Relaxed point defects in Li6MgSiAs4 (I-42m)

Each is one defect in a periodic cell, named by the atoms that it adds and removes. Nearby atoms may have rearranged, and its site needn't be the most stable one. Unless it was free, the lattice is the bulk crystal's, which may come from another functional.

One As vacancy (As19Li30Mg5Si5, charge +3), loosely relaxed in r2SCAN:
59
Lattice="8.943 2.981 -6.0652 -2.981 8.943 -6.0652 8.943 2.981 6.0652" pbc="T T T"
Li 5.975 8.902 -9.096
Li 5.868 11.82 -8.951
Li 9.189 11.764 -8.827
As 4.34 7.599 -7.498
As 1.586 10.316 -7.491
As 7.583 10.295 -7.525
Li 2.938 6.007 -6.066
Li 8.954 5.959 -6.135
Li 0.005 8.944 -6.149
Li 6.004 8.918 -6.08
Si 8.967 8.949 -6.051
Mg 6 11.897 -6.065
Mg 11.886 11.902 -6.101
Mg 5.888 5.969 -6.032
Si 3.008 8.965 -6.039
Li 11.925 9.026 -6.002
Li 8.936 11.943 -6.043
As 4.284 4.383 -4.615
As 7.644 7.488 -4.64
As 1.532 7.65 -4.63
As 4.417 10.283 -4.612
As 10.299 10.339 -4.617
As 13.518 13.531 -4.634
Li 2.916 2.967 -3.097
Li -0.021 5.902 -3.069
Li 5.975 8.841 -3.08
Li 11.868 11.887 -3.051
Li 8.928 11.957 -3.088
Li 5.876 3.002 -3.038
Li 5.886 5.885 -3.049
Li 2.932 5.978 -3.025
Li 3.064 8.922 -3.032
Li 8.973 8.949 -3.036
Li 11.915 9.01 -3.025
Li 14.871 9.017 -2.985
Li 12.194 6.253 -2.945
Li 8.775 6.178 -2.769
As 7.346 4.55 -1.467
As 10.552 7.348 -1.452
As 7.305 10.557 -1.453
As 1.374 4.562 -1.421
As 13.302 4.626 -1.445
As 4.603 7.318 -1.437
As 16.513 7.316 -1.439
Si 5.573 11.553 -0.369
Mg 3.351 3.338 -0.283
Li 6.08 2.942 0.043
Li 8.95 5.935 0.021
Si 6.01 5.973 -0.01
Si 11.887 5.96 0.012
Li 5.969 8.848 0.037
Mg 8.942 8.909 0.033
Li 14.794 5.994 0.055
As 10.536 4.574 1.423
As 4.673 4.628 1.454
As 7.355 7.32 1.453
Li 8.964 3.001 2.903
Li 6.006 2.93 2.983
Li 8.957 5.94 2.979

One As vacancy (As19Li30Mg5Si5, charge +2, atomic moments summing to 0.4 μB), loosely relaxed in r2SCAN:
59
Lattice="8.943 2.981 -6.0652 -2.981 8.943 -6.0652 8.943 2.981 6.0652" pbc="T T T"
Li 5.947 8.937 -9.106
Li 5.94 11.911 -9.142
Li 9.157 11.789 -8.862
As 4.333 7.597 -7.5
As 1.556 10.311 -7.478
As 7.584 10.289 -7.533
Li 8.99 5.835 -6.095
Li 2.946 6.002 -6.059
Mg 5.923 5.955 -6.069
Li 6 8.912 -6.083
Si 8.969 8.934 -6.062
Li -0.127 8.984 -6.093
Mg 5.989 11.899 -6.101
Mg 11.902 11.915 -6.094
Si 2.983 8.959 -6.05
Li 11.928 9.011 -6.039
Li 8.936 11.934 -6.047
As 4.304 4.373 -4.63
As 7.651 7.481 -4.649
As 1.522 7.646 -4.633
As 4.4 10.288 -4.637
As 10.304 10.332 -4.631
As 13.494 13.519 -4.629
Li 2.934 2.97 -3.086
Li -0.017 5.894 -3.08
Li 5.895 5.901 -3.071
Li 5.977 8.86 -3.085
Li 8.912 11.933 -3.062
Li 11.871 11.91 -3.053
Li 5.901 2.987 -3.04
Li 2.936 5.967 -3.036
Li 12.17 6.229 -2.958
Li 3.052 8.927 -3.037
Li 8.95 8.965 -3.038
Li 11.917 9.009 -3.035
Li 14.888 9.011 -2.999
Li 8.818 6.156 -2.813
As 7.348 4.564 -1.482
As 4.595 7.327 -1.458
As 16.482 7.317 -1.47
As 10.556 7.351 -1.453
As 7.298 10.535 -1.48
As 1.371 4.54 -1.42
As 13.298 4.621 -1.45
Mg 3.269 3.261 -0.213
Si 5.781 11.762 -0.162
Li 6.054 2.958 0.011
Si 6.005 5.991 -0.036
Li 8.946 5.951 0.016
Si 11.896 5.962 0.007
Li 14.854 5.978 0.023
Li 5.946 8.915 0.002
Mg 8.924 8.948 -0.009
As 4.663 4.633 1.439
As 10.533 4.576 1.418
As 7.339 7.34 1.429
Li 8.931 2.977 2.948
Li 6.003 2.944 2.981
Li 8.93 5.934 2.996

One As vacancy (As47Li72Mg12Si12, charge +1), relaxed in r2SCAN:
143
Lattice="-8.943 -8.943 -6.0652 8.943 -8.943 -6.0652 5.962 -5.962 12.1305" pbc="T T T"
Li 0.026 -17.84 -9.291
Li 3.226 -14.66 -9.007
Li -0.091 -14.735 -8.89
As 1.601 -19.481 -7.539
As -1.596 -16.284 -7.532
As -4.356 -13.526 -7.51
As 1.62 -13.528 -7.497
Si -2.982 -14.887 -6.078
Li -3.017 -11.901 -6.052
Mg -0.013 -11.905 -6.059
Li 2.986 -11.917 -6.05
Mg 5.946 -11.95 -6.061
Li 5.967 -8.966 -6.069
Si 8.931 -8.965 -6.059
Si 2.987 -8.943 -6.067
Li 2.974 -17.889 -6.032
Li -0.004 -14.909 -6.027
Si 2.97 -14.924 -6.036
Si -2.987 -8.925 -6.041
As 4.359 -19.499 -4.63
As 1.597 -16.291 -4.61
As 4.338 -13.556 -4.614
As -1.624 -13.515 -4.626
As 7.539 -10.361 -4.623
As 1.612 -10.313 -4.623
As -4.432 -10.247 -4.622
As -1.589 -7.573 -4.621
As 4.358 -7.584 -4.624
Li 0.003 -11.933 -3.053
Li 5.949 -11.938 -3.054
Li 0.024 -5.956 -3.051
Li 5.922 -5.989 -3.059
Li 2.989 -17.899 -3.02
Li 5.978 -17.92 -3.049
Li -2.974 -14.91 -3.016
Li -0.007 -14.906 -3.024
Li 2.975 -14.919 -3
Li 5.964 -14.922 -3.025
Li -3.013 -11.917 -3.026
Li 2.977 -11.928 -3.028
Li 8.92 -11.926 -3.038
Li -2.915 -8.964 -3.017
Li 0.02 -8.95 -3.027
Li 5.965 -8.97 -3.038
Li 2.989 -8.949 -3.011
Li -2.915 -5.976 -3.026
Li 2.98 -5.969 -3.036
Li -5.779 -9.051 -2.823
As -1.369 -10.563 -1.451
As 1.388 -19.265 -1.442
As 4.617 -16.553 -1.427
As 1.377 -13.309 -1.448
As 7.323 -13.3 -1.444
As 4.59 -10.559 -1.444
As -4.584 -7.328 -1.438
As 1.375 -7.337 -1.443
As -1.371 -4.604 -1.44
Li 6.023 -21.06 0.016
Si 0.014 -17.895 -0.004
Li 3.012 -17.926 0.018
Si 5.987 -17.896 0.03
Li 8.952 -17.829 0.024
Mg -2.97 -14.914 -0.012
Li 0.016 -14.925 -0.001
Mg 2.99 -14.921 0.005
Li 5.963 -14.903 0.004
Mg 8.946 -14.879 -0.012
Si -5.943 -11.923 -0.018
Li -2.976 -11.935 -0.007
Si 0.007 -11.938 -0.007
Li 2.983 -11.934 -0.004
Si 5.957 -11.925 0.002
Li 8.939 -11.915 -0.017
Mg -2.964 -8.958 0
Mg 8.938 -8.95 -0.04
Li 0.002 -8.948 -0.005
Mg 2.986 -8.948 -0.01
Li 5.97 -8.949 -0.015
Li -2.972 -5.967 0.016
Si 0.004 -5.973 0.003
Li 2.984 -5.964 -0.003
Li -0.015 -2.986 -0.007
Mg 2.952 -2.976 -0.02
As 1.4 -16.541 1.446
As -1.37 -13.314 1.43
As 10.557 -13.278 1.419
As 1.372 -10.558 1.434
As 7.337 -10.554 1.433
As 4.612 -7.333 1.428
As 1.367 -4.595 1.439
As 4.665 -19.341 1.454
As 7.34 -16.5 1.453
As 4.585 -13.302 1.452
As -1.371 -7.347 1.453
Li 2.993 -17.919 3.04
Li 8.939 -17.824 3.045
Li -0.016 -14.935 3.025
Li 2.952 -14.903 3.013
Li 5.953 -14.888 3.041
Li 8.958 -14.887 3.009
Li 11.912 -14.904 3.01
Li -2.993 -11.958 3.026
Li -0.015 -11.942 2.994
Li 2.964 -11.918 3.029
Li 5.969 -11.923 3.041
Li 8.949 -11.921 3.027
Li 11.923 -11.928 3.047
Li 0.016 -8.966 3.032
Li 8.947 -8.959 3.005
Li 2.987 -8.949 2.994
Li 5.976 -8.947 3.022
Li -0.005 -5.959 3.049
Li 2.985 -5.973 3.018
Li 2.943 -3.04 2.999
Li 5.956 -17.838 3.058
As 4.325 -16.261 4.633
As 10.317 -16.28 4.619
As 13.508 -13.56 4.591
As 7.582 -13.536 4.614
As 4.356 -10.32 4.614
As 1.613 -7.575 4.614
As 7.582 -7.584 4.618
As 4.355 -4.359 4.609
As 1.557 -13.536 4.662
As -1.6 -10.374 4.666
Mg 0.218 -11.717 5.945
Mg 11.934 -11.955 6.048
Si 3.018 -8.914 6.044
Li 5.973 -14.902 6.058
Li -0.188 -14.849 6.08
Li 3.045 -11.926 6.084
Mg 5.995 -11.923 6.054
Li 8.959 -11.93 6.062
Li 5.979 -8.95 6.06
Li 2.986 -5.957 6.058
As 1.66 -10.272 7.535
As 7.582 -10.322 7.501
As 4.365 -7.569 7.501
Li 5.966 -8.967 9.082
Li 8.946 -8.954 9.11
Li 5.953 -5.978 9.074
Li 3.018 -8.91 9.155
As 7.316 -7.368 10.655

One As vacancy (As47Li72Mg12Si12, charge -1), relaxed in r2SCAN:
143
Lattice="-8.943 -8.943 -6.0652 8.943 -8.943 -6.0652 5.962 -5.962 12.1305" pbc="T T T"
Li 0.099 -17.622 -9.602
Li 3.008 -14.868 -9.013
Li 0.053 -14.775 -8.968
As 1.617 -19.475 -7.546
As -1.594 -16.267 -7.546
As 1.607 -13.496 -7.431
Si -2.984 -14.889 -6.084
Li 5.958 -8.981 -6.073
Si 8.878 -8.999 -6.105
Si 2.975 -8.947 -6.055
Li 2.978 -17.899 -6.039
Li -0.012 -14.904 -6.034
Si 2.962 -14.918 -6.015
Li 5.971 -14.916 -6.015
Mg 5.924 -11.962 -6.035
Li -3.023 -11.905 -6.036
Mg -0.018 -11.908 -6.029
Li 2.969 -11.913 -6.015
Li -6.219 -8.877 -5.981
Si -3.039 -8.931 -6.045
Li -0.021 -8.942 -6.05
As 4.348 -19.511 -4.615
As 1.575 -16.307 -4.614
As 4.327 -13.561 -4.591
As -1.631 -13.521 -4.61
As 7.481 -10.404 -4.609
As -4.44 -10.274 -4.603
As 1.598 -10.297 -4.591
As -1.637 -7.575 -4.615
As 4.353 -7.584 -4.619
Li 5.94 -11.943 -3.053
Li 5.946 -5.969 -3.061
Li 2.976 -17.911 -3.023
Li 5.976 -17.942 -3.01
Li -0.012 -14.914 -3.023
Li 2.963 -14.941 -3
Li 5.956 -14.929 -3.009
Li -3.015 -11.91 -3.02
Li -0.007 -11.931 -3.033
Li 2.973 -11.93 -3.011
Li 8.909 -11.885 -3.033
Li 5.984 -8.984 -3.034
Li -2.988 -8.943 -2.992
Li -0.012 -8.939 -3.014
Li 2.99 -8.941 -2.994
Li -2.993 -5.96 -3.017
Li -0.012 -5.975 -3.045
Li 2.973 -5.968 -3.03
Li -5.871 -8.885 -2.917
As 4.595 -16.559 -1.423
As 1.37 -13.31 -1.432
As 7.311 -13.31 -1.433
As -1.378 -10.556 -1.427
As 4.581 -10.56 -1.425
As -4.564 -7.327 -1.371
As 1.369 -7.339 -1.429
As -1.385 -4.618 -1.429
As 4.574 -4.577 -1.44
Mg 8.941 -8.948 -0.096
Li 2.995 -17.933 0.026
Si 5.973 -17.942 0.027
Mg -2.968 -14.902 0.015
Li 0.001 -14.92 0.016
Mg 2.981 -14.934 0.016
Li 5.952 -14.927 0.018
Mg 8.927 -14.921 -0.003
Li -2.985 -11.937 0.011
Si -0.001 -11.932 0.021
Li 2.975 -11.937 0.021
Si 5.952 -11.934 0.015
Li 8.943 -11.92 -0.03
Mg -2.982 -8.95 0.039
Mg 2.98 -8.952 0.016
Li -0.001 -8.949 0.021
Li 5.973 -8.935 -0.018
Si -0.002 -5.966 0.019
Li 2.979 -5.956 0.009
Li -0.034 -2.98 -0.005
Mg 2.938 -2.961 -0.02
Li 6.023 -21.125 0.081
As 1.377 -16.543 1.45
As 10.524 -13.302 1.409
As 7.335 -10.553 1.423
As 4.603 -7.332 1.437
As 1.363 -4.586 1.447
As 4.633 -19.345 1.469
As 7.327 -16.537 1.451
As -1.36 -13.297 1.46
As 4.574 -13.313 1.466
As 1.364 -10.566 1.465
As -1.36 -7.345 1.482
Li 2.981 -17.912 3.044
Li 8.94 -17.898 3.047
Li 5.939 -14.918 3.047
Li 8.93 -14.92 3.016
Li 11.884 -14.902 3.008
Li 11.903 -11.963 3.032
Li 5.956 -11.918 3.046
Li 8.934 -11.938 3.024
Li 2.974 -8.953 3.024
Li 5.963 -8.951 3.027
Li 8.938 -8.96 2.991
Li 2.976 -5.969 3.031
Li 2.969 -2.995 3.007
Li 5.945 -17.877 3.072
Li -0.026 -14.936 3.059
Li 2.923 -14.896 3.057
Li -3.009 -11.955 3.058
Li -0.01 -11.933 3.135
Li 2.947 -11.938 3.072
Li -0.004 -8.977 3.076
Li 0.006 -5.951 3.068
Li 5.955 -5.963 3.064
As 4.315 -16.272 4.647
As 10.288 -16.296 4.631
As 7.558 -13.551 4.623
As 13.446 -13.547 4.553
As 4.353 -10.321 4.621
As 10.313 -10.333 4.626
As 1.605 -7.574 4.625
As 7.574 -7.583 4.626
As 4.359 -4.368 4.617
As 1.519 -13.526 4.697
As -1.607 -10.402 4.697
Mg 11.931 -11.965 6.041
Si 2.981 -2.986 6.045
Li 2.95 -11.906 6.075
Mg 5.944 -11.936 6.055
Li 8.939 -11.944 6.062
Li 0.015 -8.972 6.077
Si 8.939 -8.963 6.063
Si 3.008 -8.916 6.087
Li 5.961 -8.947 6.067
Li 2.981 -5.964 6.064
Mg -0.013 -11.927 6.328
As 1.658 -10.265 7.527
As 7.562 -10.344 7.492
As 4.386 -7.541 7.517
Li 5.963 -8.975 9.082
Li 8.908 -8.959 9.108
Li 3.012 -8.912 9.137
Li 5.936 -5.979 9.094
As 7.314 -7.41 10.622

One As vacancy (As47Li72Mg12Si12, atomic moments summing to 0.3 μB), relaxed in r2SCAN:
143
Lattice="-8.943 -8.943 -6.0652 8.943 -8.943 -6.0652 5.962 -5.962 12.1305" pbc="T T T"
Li 0.038 -17.796 -9.399
Li 3.103 -14.783 -9.067
Li -0.01 -14.77 -8.948
As 1.601 -19.471 -7.547
As -1.592 -16.283 -7.541
As -4.358 -13.525 -7.51
As 1.618 -13.519 -7.474
Si -2.979 -14.888 -6.084
Mg 5.929 -11.961 -6.053
Mg -0.013 -11.907 -6.052
Li 5.961 -8.976 -6.071
Li -0.007 -8.94 -6.062
Si 2.981 -8.945 -6.063
Li 2.975 -17.89 -6.038
Li -0.006 -14.907 -6.036
Si 2.965 -14.92 -6.03
Li 5.97 -14.912 -6.036
Li -3.019 -11.901 -6.047
Li 2.976 -11.917 -6.039
Si 8.905 -8.983 -6.048
Li -6.179 -8.875 -6.014
Si -3.013 -8.923 -6.049
As 4.352 -19.503 -4.625
As 1.586 -16.298 -4.612
As 4.33 -13.56 -4.604
As -1.624 -13.518 -4.622
As 7.493 -10.398 -4.613
As -4.434 -10.258 -4.614
As 1.605 -10.307 -4.611
As -1.614 -7.57 -4.621
As 4.355 -7.584 -4.622
Li 5.941 -11.944 -3.055
Li 5.939 -5.98 -3.063
Li 2.983 -17.905 -3.022
Li 5.98 -17.929 -3.029
Li -2.979 -14.905 -3.01
Li -0.007 -14.908 -3.024
Li 2.97 -14.93 -2.999
Li 5.96 -14.927 -3.018
Li -3.011 -11.907 -3.028
Li 0 -11.93 -3.044
Li 2.974 -11.929 -3.021
Li 8.909 -11.918 -3.036
Li 5.965 -8.98 -3.036
Li -2.954 -8.944 -3.006
Li 0.003 -8.942 -3.024
Li 2.985 -8.944 -3.005
Li -2.956 -5.958 -3.025
Li 0.006 -5.964 -3.05
Li 2.978 -5.968 -3.034
Li -5.826 -8.963 -2.88
As -4.586 -13.297 -1.455
As 4.607 -16.557 -1.425
As 1.374 -13.308 -1.439
As 7.317 -13.307 -1.438
As -1.371 -10.557 -1.441
As 4.583 -10.561 -1.434
As -4.577 -7.322 -1.411
As 1.373 -7.336 -1.438
As -1.378 -4.611 -1.437
Mg 8.935 -8.95 -0.055
Li 3.004 -17.931 0.021
Si 5.984 -17.923 0.023
Mg -2.964 -14.901 0.004
Li 0.011 -14.92 0.01
Mg 2.987 -14.928 0.01
Li 5.959 -14.918 0.012
Mg 8.94 -14.902 -0.009
Si -5.951 -11.919 -0.022
Li -2.976 -11.932 0.003
Si 0.005 -11.932 0.007
Li 2.978 -11.934 0.01
Si 5.954 -11.93 0.007
Li 8.938 -11.917 -0.025
Mg -2.973 -8.95 0.015
Li 0.002 -8.947 0.007
Mg 2.983 -8.949 0.002
Li 5.971 -8.946 -0.018
Si 0.001 -5.968 0.008
Li 2.983 -5.959 0.001
Li -0.028 -2.983 -0.005
Mg 2.945 -2.966 -0.021
Li 6.028 -21.089 0.051
As 1.389 -16.542 1.449
As 7.337 -16.522 1.449
As -1.361 -13.3 1.448
As 10.545 -13.282 1.41
As 7.335 -10.554 1.429
As 4.613 -7.331 1.428
As 1.367 -4.591 1.441
As 4.652 -19.344 1.46
As 4.581 -13.307 1.458
As 1.368 -10.56 1.45
As -1.366 -7.344 1.465
Li 2.99 -17.915 3.04
Li 8.948 -17.865 3.04
Li -0.019 -14.933 3.049
Li 2.937 -14.896 3.035
Li 5.948 -14.905 3.042
Li 8.941 -14.904 3.01
Li 11.904 -14.899 3.012
Li -2.998 -11.957 3.048
Li 5.962 -11.92 3.045
Li 8.942 -11.928 3.026
Li 11.92 -11.947 3.044
Li 8.944 -8.958 3.002
Li 2.983 -8.95 3.008
Li 5.972 -8.946 3.025
Li 2.983 -5.966 3.021
Li 2.958 -3.006 3
Li 5.956 -17.861 3.061
Li -0.006 -11.934 3.08
Li 2.959 -11.926 3.052
Li 0.007 -8.969 3.054
Li 0.004 -5.957 3.057
As 4.32 -16.266 4.638
As 10.301 -16.286 4.622
As 13.483 -13.558 4.583
As 7.57 -13.542 4.618
As 4.36 -10.313 4.616
As 10.322 -10.327 4.625
As 1.616 -7.568 4.616
As 7.58 -7.579 4.622
As 1.543 -13.524 4.68
As -1.6 -10.384 4.68
Mg 11.936 -11.963 6.045
Li 2.994 -11.906 6.072
Mg 5.968 -11.925 6.053
Li 8.949 -11.936 6.063
Si 8.95 -8.956 6.062
Li 0.02 -8.933 6.074
Si 3.019 -8.908 6.065
Li 5.973 -8.944 6.063
Li 2.987 -5.955 6.058
Mg 0.084 -11.839 6.17
As 1.672 -10.255 7.528
As 7.573 -10.331 7.497
As 4.381 -7.546 7.507
Li 5.968 -8.964 9.085
Li 8.924 -8.951 9.112
Li 3.022 -8.904 9.142
Li 5.948 -5.978 9.092
As 7.313 -7.384 10.649
